Relaxed structures: CoPd on amorphous SiO2

The learned potential PET-MAD made the oxide and the electrode by melting and quenching. DFT then relaxed the atoms toward forces of 0.1 eV/Å.

A periodic stack of oxide and electrode (Co47O68Pd47Si34), relaxed in r2SCAN:
196
Lattice="10.5 0 0 0 10.5 0 0 0 27.0471" pbc="T T T"
O 2.372 2.128 0.239
Si 1.687 6.412 0.226
Si 1.401 3.439 0.448
O 5.598 8.417 0.718
O 8.342 10.062 0.665
O 1.867 4.923 0.864
O 1.889 10.08 0.857
Si 6.443 5.437 1.32
O 1.348 7.53 1.357
O 7.689 6.545 1.46
O 0.311 3.048 1.597
O 5.019 6.118 1.692
Si 4.986 7.731 2.046
Si 2.021 8.888 1.966
Si 8.39 10.329 2.234
O 3.543 8.423 2.323
O 6.975 0.629 2.467
O 9.824 0.539 2.553
O 7.085 4.534 2.553
O 9.768 5.228 2.589
Si 8.252 5.698 2.761
Si 0.029 3.866 2.968
O 8.326 9.021 3.188
O 5.922 7.914 3.35
O 1.284 9.486 3.306
Si 0.524 0.393 3.664
O 1.44 4.165 3.714
O 1.687 1.572 3.77
Si 6.295 0.941 3.887
O 5.021 1.927 3.978
O 9.612 3.042 4.033
O 8.096 6.568 4.097
Si 7.384 8.029 4.062
O 7.514 1.644 4.702
Si 1.913 2.95 4.686
O 5.818 10.154 4.758
O 10.202 0.628 5.083
O 3.363 3.36 5.255
Si 9.924 2.217 5.416
Si 4.524 2.246 5.525
O 7.353 8.44 5.636
O 0.848 2.823 5.925
Si 6.268 9.549 6.242
O 3.879 1.038 6.314
Si 7.272 1.908 6.285
O 5.891 2.78 6.332
O 8.795 2.51 6.605
O 7.107 0.391 6.867
Pd 2.757 7.958 7.054
Pd 2.87 5.161 7.65
Co 3.587 10.484 7.766
Pd 0.061 8.386 7.937
Pd 5.2 8.495 7.954
Pd 7.831 7.373 8.061
Pd 10.18 5.661 8.181
Pd 9.733 0.569 8.628
Co 9.28 3.311 8.606
Pd 3.703 2.803 8.881
Pd 6.354 3.196 9.041
Co 1.201 3.799 8.983
Pd 5.426 5.838 8.985
Co 1.843 6.877 9.025
Co 2.24 9.196 9.076
Pd 7.025 10.495 9.088
Co 7.827 5.106 9.168
Pd 1.826 1.009 9.352
Co 8.875 8.964 9.723
Co 4.491 10.219 9.717
Co 3.212 5.168 10.077
Co 8.215 2.07 10.19
Co 9.168 6.691 10.169
Co 0.031 2.313 10.338
Pd 3.793 7.787 10.279
Co 0.428 8.149 10.343
Pd 6.592 8.044 10.416
Co 5.855 1.404 10.67
Co 9.207 4.201 10.716
Pd 0.857 5.544 10.794
Co 2.188 3.146 10.924
Co 10.281 10.331 10.908
Pd 4.616 3.457 11.353
Co 7.486 5.889 11.405
Co 1.914 9.561 11.368
Pd 3.513 0.947 11.531
Pd 7.795 0.087 11.658
Pd 5.102 5.996 11.699
Pd 7.275 3.445 12.109
Co 1.118 1.223 12.15
Pd 8.8 8.165 12.203
Pd 5.427 9.721 12.238
Co 9.377 1.973 12.282
Pd 0.619 3.66 12.747
Pd 0.946 7.543 12.694
Pd 2.735 5.357 12.78
Pd 9.479 5.738 12.852
Pd 3.477 8.185 12.912
Co 6.46 7.58 12.988
Pd 5.62 1.745 13.221
Co 9.778 10.275 13.188
Pd 2.952 2.553 13.541
Co 4.893 4.19 13.785
Pd 1.624 9.921 13.938
Co 8.063 1.31 14.001
Pd 7.096 5.368 13.989
Co 3.953 0.202 14.191
Co 4.769 6.495 14.156
Co 0.248 1.589 14.319
Pd 7.651 9.271 14.38
Pd 9.157 3.639 14.576
Co 0.817 5.641 14.62
Co 10.051 8.224 14.631
Co 5.085 8.755 14.755
Co 2.251 7.487 14.986
Co 6.524 3.048 15.134
Co 1.428 3.463 15.269
Co 3.09 5.17 15.27
Co 9.155 6.223 15.394
Pd 6.058 0.553 15.541
Co 9.595 0.012 15.555
Co 2.309 1.254 15.581
Co 4.14 3.007 15.682
Co 5.311 5.071 15.898
Pd 6.753 7.173 15.934
Co 3.254 9.521 16.013
Co 8.401 1.942 16.124
Co 4.131 7.159 16.259
Co 0.825 9.257 16.25
Co 0.595 6.981 16.454
Co 0.156 1.848 16.593
Pd 7.639 4.635 16.761
Pd 8.961 8.358 16.847
Pd 10.434 4.551 16.878
Co 6.49 2.379 17.317
Pd 5.422 9.113 17.274
Pd 4.272 1.149 17.424
Pd 2.449 5.561 17.532
Pd 7.764 0.144 17.587
Pd 2.198 2.953 17.591
Pd 1.772 0.306 17.857
Pd 4.734 3.952 17.925
Pd 2.393 8.17 17.87
Pd 8.937 2.753 18.287
O 9.76 4.537 19.794
O 1.674 5.905 20.107
O 1.752 3.161 20.191
Si 0.838 4.503 20.373
O 2.928 0.738 21.138
O 2.948 8.366 21.157
Si 9.203 4.896 21.348
Si 2.37 6.806 21.343
Si 2.026 2.097 21.43
O 9.09 6.502 21.506
O 10.037 8.948 21.482
O 0.531 1.375 21.601
O 7.868 4.158 21.856
O 0.195 4.453 21.927
O 3.495 5.74 21.851
Si 2.828 9.814 21.984
Si 0.009 10.393 22.143
O 1.134 7.001 22.342
Si 10.1 7.515 22.289
O 2.793 3.133 22.517
O 5.302 3.926 22.688
Si 3.762 4.461 22.849
O 1.405 9.868 22.804
O 9.124 0.224 22.881
Si 6.863 3.64 23.052
O 3.881 9.978 23.201
O 7.193 2.054 23.292
O 9.68 7.436 23.844
Si 8.486 1.28 23.9
O 9.664 2.355 24.235
O 3.56 5.217 24.311
O 7.212 4.421 24.407
O 2.982 7.963 24.474
Si 3.413 9.543 24.703
Si 3.715 6.638 25.117
O 8.207 0.473 25.271
O 2.339 0.064 25.396
O 5.273 7.036 25.369
Si 9.766 7.143 25.436
O 7.178 8.693 25.716
O 4.701 9.596 25.664
Si 10.005 2.581 25.799
O 8.652 6.024 25.823
Si 7.806 4.645 25.889
O 0.703 3.632 26.033
O 0.636 6.537 26.05
O 9.668 8.656 26.035
Si 5.68 8.409 26.158
Si 8.39 9.637 26.185
O 0.133 1.167 26.422
O 8.668 3.337 26.382
O 3.143 6.618 26.622
Si 1.697 0.71 26.756
O 6.538 4.762 26.91

A periodic stack of oxide and electrode (Co47O68Pd47Si34), relaxed in r2SCAN:
196
Lattice="10.5 0 0 0 10.5 0 0 0 24.7174" pbc="T T T"
Si 7.046 4.696 0.226
O 9.411 2.498 0.357
Si 4.268 5.791 0.365
O 3.403 4.429 0.619
Si 4.505 0.037 0.822
O 5.783 5.493 0.771
O 5.874 9.636 0.762
O 8.463 9.85 0.823
O 1.053 5.418 0.908
Si 0.764 7.011 0.857
O 9.647 7.159 0.916
O 3.265 9.557 1.115
O 1.346 2.751 1.211
O 8.207 4.886 1.339
Si 2.01 4.234 1.421
O 3.789 6.954 1.353
Si 10.348 2.261 1.656
O 4.574 1.193 1.961
Si 8.822 6.241 1.971
O 1.515 7.856 2.034
Si 3.102 8.24 2.036
O 10.237 0.703 2.176
Si 8.772 10.451 2.295
O 7.762 1.189 2.535
O 7.62 7.082 2.633
O 9.818 3.254 2.816
O 2.212 4.377 3.02
O 9.955 5.973 3.089
O 6.083 3.063 3.232
Si 4.876 1.911 3.391
O 3.84 8.627 3.415
O 8.494 9.38 3.489
Si 7.172 1.954 3.825
Si 7.74 7.985 3.978
O 3.498 2.374 4.084
O 5.9 1.023 4.378
Si 9.839 3.246 4.435
Si 2.327 3.473 4.352
O 6.223 8.078 4.54
O 0.893 2.711 4.704
Si 10.018 6.18 4.694
O 8.449 2.381 4.771
Si 4.581 8.125 4.787
O 8.805 7.248 5.009
O 1.023 6.575 5.129
O 3.794 6.709 5.069
O 9.658 4.657 5.205
O 2.647 4.509 5.543
Si 2.462 6.153 5.909
O 4.326 9.114 6.023
Pd 9.61 1.118 6.676
Pd 1.844 1.494 6.756
Pd 4.594 1.097 7.24
Pd 3.922 3.666 7.305
Pd 0.839 9.401 7.463
Pd 6.722 4.122 7.649
Co 3.55 8.63 7.641
Pd 6.135 9.346 7.603
Pd 4.677 6.087 7.692
Pd 2.019 6.561 8.138
Pd 7.142 1.302 8.166
Pd 9.157 3.249 8.189
Pd 7.186 6.942 8.223
Pd 1.242 3.921 8.355
Co 9.121 10.117 8.37
Co 2.728 10.494 8.534
Co 2.916 2.15 8.961
Pd 9.956 7.679 9.035
Pd 0.516 1.358 9.069
Co 5.26 2.799 9.204
Pd 4.923 7.806 9.604
Co 1.984 8.675 9.557
Pd 4.823 0.011 9.713
Co 5.96 5.146 9.725
Pd 8.714 5.459 9.745
Pd 7.582 9.203 9.85
Pd 3.371 4.596 9.945
Co 8.741 1.381 10.017
Co 7.433 3.352 10.102
Co 0.821 5.52 10.163
Co 10.168 9.793 10.431
Co 10.076 3.527 10.569
Co 2.848 6.874 10.704
Co 6.893 6.973 10.849
Co 3.93 2.018 10.88
Co 1.734 2.893 11.011
Pd 2.08 0.308 11.056
Pd 6.479 1.368 11.231
Co 3.527 8.901 11.32
Co 4.81 6.007 11.493
Pd 0.697 7.72 11.479
Co 10.44 1.429 11.605
Co 5.303 3.678 11.551
Co 8.558 0.134 11.914
Pd 5.902 9.171 11.863
Co 8.549 2.68 12.093
Pd 7.238 4.946 12.244
Pd 9.785 5.554 12.244
Pd 8.599 8.158 12.195
Pd 1.983 5.356 12.479
Co 3.321 3.237 12.672
Co 0.147 9.795 12.826
Pd 4.471 0.834 12.992
Co 0.266 3.363 12.954
Co 3.573 7.351 13.1
Co 6.082 7.038 13.151
Co 2.601 9.511 13.239
Pd 1.738 1.427 13.562
Co 4.507 5.005 13.588
Pd 6.522 2.655 13.684
Co 1.076 7.795 13.91
Pd 7.201 10.232 13.93
Pd 9.506 1.209 14.024
Co 8.727 3.91 14.09
Co 8.368 6.558 14.077
Co 4.931 9.069 14.128
Co 9.436 8.735 14.538
Co 2.114 3.847 14.586
Co 6.617 5.306 14.675
Co 4.126 2.708 14.783
Pd 0.059 5.578 14.85
Co 2.536 6.111 14.843
Co 1.014 9.848 14.979
Co 4.755 6.84 15.065
Co 6.861 8.008 15.097
Co 3.345 0.269 15.155
Co 2.975 8.438 15.246
Co 0.037 3.082 15.435
Pd 5.703 0.969 15.764
Co 2.091 2.027 16.005
Pd 8.104 2.09 16.047
Co 6.027 3.616 15.95
Co 4.04 4.737 15.976
Pd 8.433 4.629 16.411
Pd 0.838 7.672 16.404
Pd 8.088 9.901 16.405
Pd 8.744 7.245 16.513
Pd 10.467 0.779 16.585
Pd 5.069 9.026 16.629
Pd 1.663 4.574 16.889
Pd 6.195 6.235 16.953
Pd 3.353 6.885 17.195
Pd 2.347 9.944 17.216
Pd 4.087 2.595 17.267
O 7.915 9.788 18.813
O 9.818 1.141 19.114
O 2.237 1.378 19.319
O 7.033 6.871 19.298
O 7.38 1.954 19.576
O 4.817 2.162 19.555
Si 8.35 0.663 19.676
Si 7.453 8.417 19.66
O 1.832 5.304 19.796
Si 0.692 1.484 19.907
O 6.228 4.381 20.019
Si 6.167 2.773 20.267
Si 3.481 1.711 20.357
O 0.533 3.013 20.492
Si 6.891 5.768 20.56
O 8.626 8.234 20.827
O 6.423 9.113 20.764
Si 1.746 4.027 20.879
O 0.751 0.327 21.011
O 3.014 3.054 21.14
Si 2.061 6.349 21.078
O 3.568 6.889 21.052
O 8.338 5.321 21.157
O 8.36 0.251 21.271
O 3.852 0.509 21.36
O 1.12 7.606 21.442
O 6.01 6.554 21.682
Si 7.765 9.297 21.755
O 6.006 2.485 21.873
O 1.772 5.096 22.129
Si 4.614 7.17 22.256
Si 0.72 0.132 22.592
O 8.399 2.509 22.651
Si 8.929 5.405 22.675
O 4.458 8.749 22.68
Si 0.308 7.848 22.837
Si 3.72 10.2 22.763
O 9.599 6.826 22.886
O 10.232 9.38 22.914
O 10.022 4.267 23.126
O 2.144 10.076 23.075
O 0.36 1.589 23.196
Si 6.909 2.267 23.207
O 7.464 8.929 23.29
Si 9.739 2.715 23.508
O 4.211 6.285 23.546
O 7.624 5.368 23.605
O 6.922 0.797 23.814
O 4.283 0.582 24.015
O 1.25 7.575 24.129
O 6.564 3.221 24.472
Si 7.185 9.908 24.566

A periodic stack of oxide and electrode (Co47O68Pd47Si34), relaxed in r2SCAN:
196
Lattice="10.5 0 0 0 10.5 0 0 0 26.626" pbc="T T T"
O 6.835 7.136 0.132
O 5.383 4.882 0.358
Si 3.377 7.938 0.476
Si 5.151 3.341 0.785
O 6.631 2.692 0.936
O 9.308 3.38 0.899
Si 0.183 4.258 0.984
Si 5.852 6.264 1.062
O 7.083 9.591 1.105
O 1.513 3.387 1.302
O 4.527 7.157 1.31
O 2.729 9.012 1.483
Si 8.063 2.712 1.707
O 2.548 1.109 1.991
O 8.46 1.183 2.029
O 4.155 3.272 2.08
Si 2.629 2.699 2.246
O 10.455 5.328 2.182
O 6.67 5.877 2.415
Si 7.836 10.233 2.364
Si 2.481 10.119 2.608
O 9.024 9.227 2.784
O 7.781 3.526 3.083
O 1.035 9.824 3.244
Si 7.34 4.993 3.598
O 6.782 10.382 3.581
Si 10.27 5.848 3.696
Si 10.288 8.959 3.739
O 2.267 3.038 3.785
O 0.148 7.407 3.769
O 3.578 10.053 3.798
O 8.713 5.672 4.156
O 4.767 7.078 4.447
O 6.18 4.818 4.744
O 0.86 5.121 4.652
O 10.474 1.463 4.768
Si 2.057 4.098 4.983
Si 4.87 5.631 5.221
Si 6.609 10.387 5.184
O 3.489 4.813 5.28
O 9.883 9.425 5.262
Si 3.74 10.399 5.368
O 5.199 0.63 5.545
Si 9.55 0.456 5.719
O 6.445 8.832 5.698
O 7.945 0.613 5.8
Si 5.086 7.953 5.818
O 2.464 0.737 5.879
Si 1.12 1.634 5.982
O 1.56 3.165 6.227
O 3.86 8.96 6.151
O 5.164 6.485 6.66
O 0.011 0.905 7.01
Pd 0.064 8.375 7.573
Co 4.935 6.09 8.576
Pd 7.565 4.164 8.685
Pd 2.895 7.691 8.724
Pd 4.803 3.61 8.829
Pd 9.258 6.245 8.808
Pd 9.27 1.369 8.851
Pd 6.613 1.684 8.925
Pd 7.79 8.706 8.927
Pd 1.958 10.219 9.226
Pd 2.263 2.421 9.279
Co 5.327 8.123 9.337
Pd 10.318 3.774 9.505
Pd 2.517 5.098 9.588
Co 10.055 9.591 9.62
Co 0.56 7.5 9.725
Co 6.935 6.463 9.811
Co 5.768 10.174 9.798
Co 4.151 1.13 10.051
Co 8.179 2.694 10.713
Co 6.353 4.387 10.79
Pd 8.179 0.079 10.897
Pd 3.715 9.213 10.936
Pd 0.388 1.13 11.004
Co 8.569 5.096 10.994
Pd 4.673 6.397 11.039
Co 2.255 7.17 11.042
Co 0.399 5.558 11.14
Pd 9.05 7.646 11.24
Co 1.048 9.102 11.265
Co 1.605 3.461 11.447
Pd 4.133 3.546 11.351
Pd 6.492 8.574 11.526
Pd 6.075 1.652 11.614
Co 2.928 1.43 11.935
Co 9.845 3.467 12.024
Co 2.615 5.404 12.307
Co 7.022 6.225 12.268
Co 8.848 1.578 12.832
Pd 0.615 7.146 13.025
Pd 9.791 9.768 13.012
Pd 7.426 3.725 13.053
Pd 4.596 10.376 13.067
Co 0.957 2.062 13.223
Pd 3.331 7.705 13.332
Co 0.779 4.571 13.354
Co 9.069 5.626 13.39
Pd 1.925 10.084 13.355
Co 2.893 3.362 13.478
Pd 4.915 5.15 13.461
Pd 7.201 10.314 13.519
Co 8.101 7.926 13.617
Co 5.752 7.918 13.719
Pd 5.282 2.52 13.994
Co 9.646 3.117 14.351
Co 6.999 6.1 14.609
Pd 2.421 5.646 14.935
Pd 3.137 1.3 15.02
Co 7.749 1.797 15.107
Pd 0.539 8.552 15.128
Pd 0.132 0.825 15.226
Co 1.375 3.229 15.207
Co 4.256 9.134 15.223
Co 5.622 0.354 15.326
Co 10.351 5.135 15.378
Co 4.78 6.74 15.406
Co 8.1 4.272 15.523
Co 8.651 9.804 15.548
Co 6.686 8.622 15.723
Co 3.712 3.636 15.773
Co 5.802 4.574 15.846
Pd 8.947 7.135 15.782
Co 2.743 7.74 16.247
Co 2.226 9.885 16.223
Co 5.665 2.318 16.456
Pd 10.088 3.168 16.948
Co 6.536 6.551 16.917
Co 7.051 0.236 16.975
Co 7.729 2.715 17.22
Co 1.876 4.133 17.182
Pd 0.883 6.41 17.246
Co 4.919 8.186 17.214
Pd 4.182 0.368 17.422
Pd 1.666 1.569 17.391
Pd 3.793 5.769 17.487
Pd 9.33 0.754 17.672
Pd 8.615 5.282 17.663
Pd 0.23 9.043 17.672
Pd 8.088 8.481 17.933
Pd 3.856 3.022 18.154
Pd 6.142 4.386 18.247
Pd 2.806 8.766 18.453
Co 5.985 9.537 18.477
Pd 6.151 1.621 18.883
O 8.952 6.59 19.239
Si 0.577 8.72 19.895
O 0.841 1.961 20.188
O 0.079 4.644 20.287
Si 9.906 6.146 20.428
O 0.672 7.198 20.544
O 1.763 9.823 20.473
O 9.727 9.252 20.708
Si 0.099 3.2 20.99
Si 1.478 0.774 21.151
O 9.09 2.704 21.218
O 6.528 2.478 21.747
O 2.753 1.536 21.834
O 8.995 6.113 21.796
O 3.645 6.775 21.984
O 8.207 0.311 22.07
Si 8.035 1.894 22.106
Si 9.588 9.966 22.135
O 6.475 7.177 22.181
O 0.364 0.465 22.316
O 0.902 3.312 22.419
O 3.368 4.175 22.418
Si 2.432 2.875 22.727
Si 7.701 6.233 22.734
Si 4.984 7.298 22.807
O 6.97 4.83 23.02
Si 6.598 3.297 23.201
Si 3.368 5.622 23.152
O 4.74 8.806 23.315
O 9.535 8.987 23.394
O 7.953 2.474 23.653
O 4.709 6.142 23.982
O 5.32 3.045 24.113
O 8.248 6.831 24.143
O 2.117 5.651 24.178
O 2.748 2.463 24.264
O 4.527 0.54 24.611
Si 9.357 7.927 24.578
Si 4.222 2.094 24.818
Si 4.892 9.49 24.764
O 0.289 7.299 24.914
O 6.418 9.309 25.243
Si 1.306 6.197 25.475
O 3.939 8.762 25.839
O 8.822 8.638 25.938
O 0.467 5.018 26.213
O 4.293 2.473 26.37
Si 7.287 8.655 26.429
O 2.291 6.865 26.576

A periodic stack of oxide and electrode (Co47O68Pd47Si34), relaxed in r2SCAN:
196
Lattice="10.5 0 0 0 10.5 0 0 0 27.6294" pbc="T T T"
O 7.289 8.866 0.449
Si 8.702 8.073 0.633
O 2.163 0.749 0.945
Si 5.813 9.332 0.891
O 9.608 9.187 1.338
Si 4.831 1.766 1.427
O 5.633 0.362 1.519
O 8.931 6.736 1.574
O 5.459 3.194 1.993
O 5.492 8.201 1.976
O 0.051 0.854 2.199
O 1.047 6.518 2.231
O 3.201 4.834 2.315
Si 1.653 1.178 2.461
O 3.527 2.053 2.51
Si 9.576 10.175 2.591
Si 9.998 6.147 2.669
O 9.939 4.532 2.845
Si 4.1 3.605 2.872
Si 2.419 6.109 3.009
O 8.117 0.27 3.075
O 1.236 2.627 3.183
O 3.48 7.306 3.215
Si 4.999 7.821 3.431
O 2.194 0.039 3.53
Si 10.376 3.292 3.813
O 10.145 9.388 3.89
O 8.997 2.479 4.118
O 9.623 6.734 4.139
O 5.936 6.72 4.202
O 5.15 9.165 4.331
Si 8.039 1.199 4.43
O 4.342 3.884 4.425
O 1.939 5.751 4.494
O 6.49 1.575 4.843
Si 2.486 0.008 5.128
O 3.623 1.193 5.273
O 0.425 3.748 5.287
Si 10.066 9.831 5.44
O 8.798 0.345 5.619
Si 9.469 6.87 5.738
O 0.992 0.038 5.831
Si 5.16 1.425 5.836
Si 1.349 4.981 5.767
Si 6.275 6.578 5.806
O 3.205 9.233 5.906
Si 4.849 9.175 5.94
Si 4.314 4.163 6.035
O 7.894 6.475 6.072
O 9.732 8.425 6.227
O 5.409 5.318 6.349
O 0.209 6 6.44
O 2.759 4.497 6.51
O 5.608 7.884 6.548
O 5.445 0.024 6.627
O 4.955 2.802 6.678
Pd 9.376 8.943 8.651
Pd 1.818 8.534 8.848
Pd 8.264 4.534 9.111
Pd 0.391 5.96 9.058
Pd 2.943 0.472 9.419
Pd 0.082 2.904 9.501
Pd 3.695 3.428 9.511
Pd 3.133 6.199 9.489
Pd 6.846 8.785 9.506
Pd 5.957 6.162 9.72
Pd 8.102 0.847 9.804
Pd 5.45 1.081 9.885
Pd 4.287 8.662 9.882
Co 8.511 6.916 9.995
Pd 0.27 0.282 10.119
Co 6.233 3.559 10.477
Co 0.171 8.035 10.455
Co 1.721 4.419 10.792
Co 2.161 2.021 11.007
Co 9.969 4.877 10.996
Co 8.807 9.115 11.122
Co 8.443 2.986 11.152
Co 1.993 9.36 11.254
Co 7.591 5.285 11.392
Pd 4.353 5.141 11.644
Co 4.455 2.564 11.698
Pd 1.827 6.843 11.725
Co 0.175 2.818 11.924
Co 6.647 7.36 11.851
Pd 6.612 9.97 11.893
Co 9.213 0.856 12.039
Co 6.676 1.817 11.968
Pd 3.993 0.108 12.096
Co 4.269 7.761 12.086
Pd 9.503 6.868 12.296
Co 1.142 0.707 12.589
Co 0.159 9.147 12.666
Pd 2.604 3.508 12.971
Co 9.007 4.261 13.02
Pd 6.424 4.011 13.153
Co 0.629 5.002 13.175
Co 5.301 6.352 13.596
Co 8.238 2.207 13.678
Co 5.807 8.566 13.67
Pd 8.39 8.804 13.744
Co 5.167 1.925 13.831
Pd 2.504 8.909 13.759
Pd 2.907 6.075 13.981
Pd 7.701 6.219 14.072
Co 0.592 7.075 14.146
Co 9.696 0.389 14.157
Pd 0.279 2.707 14.346
Pd 2.734 1.258 14.386
Co 4.56 10.121 14.522
Co 4.461 4.095 14.566
Pd 6.952 0.322 14.774
Co 0.297 9.096 15.077
Co 4.365 7.817 15.402
Co 2.452 3.593 15.454
Pd 9.008 4.398 15.515
Co 6.722 8.067 15.649
Pd 6.671 3.027 15.721
Co 0.941 5.32 15.707
Co 8.871 1.693 15.932
Co 2.044 7.664 15.923
Pd 5.763 5.719 16.018
Pd 0.792 0.757 16.117
Co 4.807 1.332 16.084
Co 10.173 7.191 16.252
Co 3.023 9.972 16.302
Co 3.243 5.663 16.373
Co 8.142 6.555 16.549
Pd 8.716 9.399 16.46
Co 5.368 9.572 16.597
Co 4.373 3.621 16.838
Co 0.08 3.012 16.927
Co 2.806 1.921 17.007
Pd 7.04 0.639 17.598
Co 1.99 4.138 17.608
Pd 0.863 9.09 17.658
Co 8.343 2.981 17.788
Pd 3.719 8.122 17.857
Pd 9.721 5.146 18.005
Co 5.904 2.701 18.142
Pd 1.539 6.502 18.143
Pd 6.493 7.751 18.079
Pd 9.634 0.887 18.239
Pd 6.998 4.974 18.229
Pd 4.428 0.474 18.437
Pd 4.34 5.555 18.571
Pd 9.275 7.73 18.601
Pd 1.793 0.784 18.823
Pd 3.599 2.967 19.17
Pd 0.557 3.119 19.294
O 8.051 9.958 20.013
Si 9.837 9.204 20.348
O 10.283 0.322 20.66
O 6.288 8.051 20.713
O 0.926 8.693 20.733
O 2.059 6.377 21.249
O 3.63 8.417 21.246
Si 7.494 9.082 21.234
O 4.635 5.961 21.315
Si 4.991 7.559 21.559
Si 2.058 7.983 21.571
O 8.974 8.43 21.596
O 0.486 2.579 21.742
O 2.727 3.975 21.967
Si 3.211 5.521 22.007
Si 10.463 1.056 22.059
O 6.881 9.734 22.614
Si 1.331 3.578 22.718
O 9.171 0.976 23.094
O 0.453 4.887 23.13
O 5.384 7.717 23.132
O 0.914 0.264 23.16
O 1.863 8.107 23.195
O 3.314 5.984 23.572
Si 6.239 8.895 23.848
O 1.663 2.807 24.094
Si 10.151 0.258 24.236
Si 2.493 7.162 24.355
O 9.38 6.518 24.528
Si 0.12 5.474 24.626
O 7.384 8.238 24.79
O 9.766 9.294 24.779
O 5.228 9.778 24.764
O 1.352 6.369 25.194
Si 8.926 7.948 25.178
O 10.373 1.353 25.425
O 3.331 8.06 25.404
Si 0.785 2.711 25.458
O 10.454 4.124 25.563
Si 4.078 9.421 25.859
O 3.003 0.131 26.079
O 1.838 2.506 26.66
O 9.143 7.712 26.766
Si 2.775 1.301 27.188
O 4.795 9.193 27.29
O 4.248 1.915 27.562
